Relaxed structures: P-3m1 CaI2(0001) on Cmc21 HfGeTe4(010)

5 cells of CaI2(0001) on 2 of HfGeTe4(010), with [1-100] along [100]; the film is strained by +2.8% and −1.3% in the plane and −1.1% along its normal. The learned potential PET-MAD placed the film on the substrate, for up to three pairs of terminations. DFT then relaxed up to 6 Å on each side of the interface, with the rest of the substrate held and the rest of the film rigid, and the same atoms of each slab alone.

The interface (15 Ca, 12 Ge, 12 Hf, 30 I and 48 Te atoms), relaxed in r2SCAN+rVV10:
117
Lattice="-7.9606 0 0 -3.9803 -11.0356 0 0 0 57.6" pbc="T T F"
Te -7.958 -0.343 6.805
Te -3.978 -0.343 6.805
Te -7.959 -8.937 8.05
Te -3.979 -8.937 8.05
Te -5.976 -3.018 8.392
Te -1.996 -3.018 8.392
Hf -9.952 -11.005 8.932
Hf -5.972 -11.005 8.932
Te -9.951 -6.356 10.057
Te -5.971 -6.356 10.057
Ge -7.963 -3.4 10.156
Ge -3.983 -3.4 10.156
Ge -9.952 -8.925 10.834
Ge -5.972 -8.925 10.834
Te -7.961 -0.827 10.939
Te -3.981 -0.827 10.939
Hf -7.961 -5.508 12.059
Hf -3.98 -5.508 12.059
Te -7.961 -8.511 12.582
Te -3.98 -8.511 12.582
Te -5.97 -3.447 12.89
Te -1.99 -3.447 12.89
Te -9.951 -5.843 14.224
Te -5.97 -5.843 14.224
Te -5.97 -0.325 14.842
Te -1.99 -0.325 14.842
Te -9.951 -8.965 16.176
Te -5.97 -8.965 16.176
Te -7.961 -2.993 16.484
Te -3.98 -2.993 16.484
Hf -7.961 -11.026 17.007
Hf -3.98 -11.026 17.007
Te -7.961 -6.356 18.156
Te -3.98 -6.356 18.156
Ge -5.97 -3.428 18.23
Ge -1.99 -3.428 18.23
Ge -7.961 -8.946 18.933
Ge -3.98 -8.946 18.933
Te -5.97 -0.838 19.007
Te -1.99 -0.838 19.007
Hf -5.97 -5.508 20.156
Hf -1.99 -5.508 20.156
Te -9.951 -8.511 20.68
Te -5.97 -8.511 20.68
Te -7.961 -3.447 20.988
Te -3.98 -3.447 20.988
Te -7.961 -5.843 22.322
Te -3.98 -5.843 22.322
Te -7.961 -0.325 22.939
Te -3.98 -0.325 22.939
Te -7.961 -8.965 24.273
Te -3.98 -8.965 24.273
Te -5.97 -2.993 24.581
Te -1.99 -2.993 24.581
Hf -9.951 -11.028 25.107
Hf -5.97 -11.028 25.107
Te -9.952 -6.364 26.214
Te -5.96 -6.364 26.214
Ge -7.96 -3.399 26.326
Ge -3.98 -3.405 26.329
Ge -9.956 -8.938 27.025
Ge -5.97 -8.938 27.025
Te -7.957 -0.828 27.115
Te -3.976 -0.831 27.115
Hf -7.959 -5.489 28.198
Hf -3.98 -5.494 28.218
Te -7.964 -8.531 28.781
Te -3.984 -8.528 28.79
Te -5.972 -3.434 29.128
Te -1.991 -3.434 29.129
Te -9.924 -5.896 30.313
Te -5.989 -5.894 30.315
I -4.032 -10.343 33.331
I -4.024 -1.587 33.326
I -7.957 -8.138 33.382
I -7.958 -3.77 33.4
I -3.98 -5.968 33.583
Ca -9.35 -10.381 35.065
Ca -1.389 -1.542 35.081
Ca -5.359 -8.198 35.208
Ca -9.29 -5.958 35.221
Ca -5.359 -3.726 35.205
I -6.751 -10.416 36.878
I -10.656 -8.214 36.915
I -2.702 -3.712 36.919
I -6.739 -1.501 36.879
I -6.687 -5.962 36.962
I -4.092 -10.38 40.371
I -8.072 -8.172 40.371
I -4.092 -5.965 40.371
I -8.072 -3.758 40.371
I -4.092 -1.551 40.371
Ca -9.42 -10.378 42.134
Ca -5.44 -8.171 42.134
Ca -9.42 -5.964 42.134
Ca -5.44 -3.757 42.134
Ca -1.459 -1.55 42.134
I -6.787 -10.377 43.9
I -10.768 -8.17 43.9
I -6.787 -5.963 43.9
I -2.807 -3.755 43.9
I -6.787 -1.548 43.9
I -4.166 -10.38 47.349
I -8.146 -8.173 47.349
I -4.166 -5.966 47.349
I -8.146 -3.759 47.349
I -4.166 -1.551 47.349
Ca -9.498 -10.381 49.114
Ca -5.518 -8.174 49.114
Ca -9.498 -5.967 49.114
Ca -5.518 -3.76 49.114
Ca -1.537 -1.552 49.114
I -6.867 -10.379 50.869
I -10.848 -8.172 50.869
I -6.867 -5.965 50.869
I -2.887 -3.757 50.869
I -6.867 -1.55 50.869

The strained slab of P-3m1 CaI2(0001) alone (15 Ca and 30 I atoms), relaxed in r2SCAN+rVV10:
45
Lattice="-7.9606 0 0 -3.9803 -11.0356 0 0 0 30.72" pbc="T T F"
I -4.038 -10.374 6.631
I -8.018 -8.168 6.633
I -4.038 -5.962 6.628
I -8.017 -3.754 6.629
I -4.037 -1.546 6.632
Ca -9.369 -10.376 8.387
Ca -5.388 -8.168 8.386
Ca -9.369 -5.96 8.386
Ca -5.386 -3.754 8.384
Ca -1.405 -1.547 8.384
I -6.741 -10.374 10.144
I -10.72 -8.166 10.144
I -6.741 -5.959 10.144
I -2.76 -3.75 10.146
I -6.74 -1.547 10.148
I -4.137 -10.38 13.593
I -8.117 -8.173 13.593
I -4.137 -5.966 13.593
I -8.117 -3.759 13.593
I -4.137 -1.552 13.593
Ca -9.464 -10.379 15.357
Ca -5.484 -8.172 15.357
Ca -9.464 -5.965 15.357
Ca -5.484 -3.758 15.357
Ca -1.504 -1.55 15.357
I -6.832 -10.378 17.122
I -10.812 -8.17 17.122
I -6.832 -5.963 17.122
I -2.852 -3.756 17.122
I -6.832 -1.549 17.122
I -4.211 -10.381 20.572
I -8.191 -8.173 20.572
I -4.211 -5.966 20.572
I -8.191 -3.759 20.572
I -4.211 -1.552 20.572
Ca -9.542 -10.382 22.337
Ca -5.562 -8.175 22.337
Ca -9.542 -5.967 22.337
Ca -5.562 -3.76 22.337
Ca -1.582 -1.553 22.337
I -6.912 -10.38 24.092
I -10.892 -8.172 24.092
I -6.912 -5.965 24.092
I -2.932 -3.758 24.092
I -6.912 -1.551 24.092
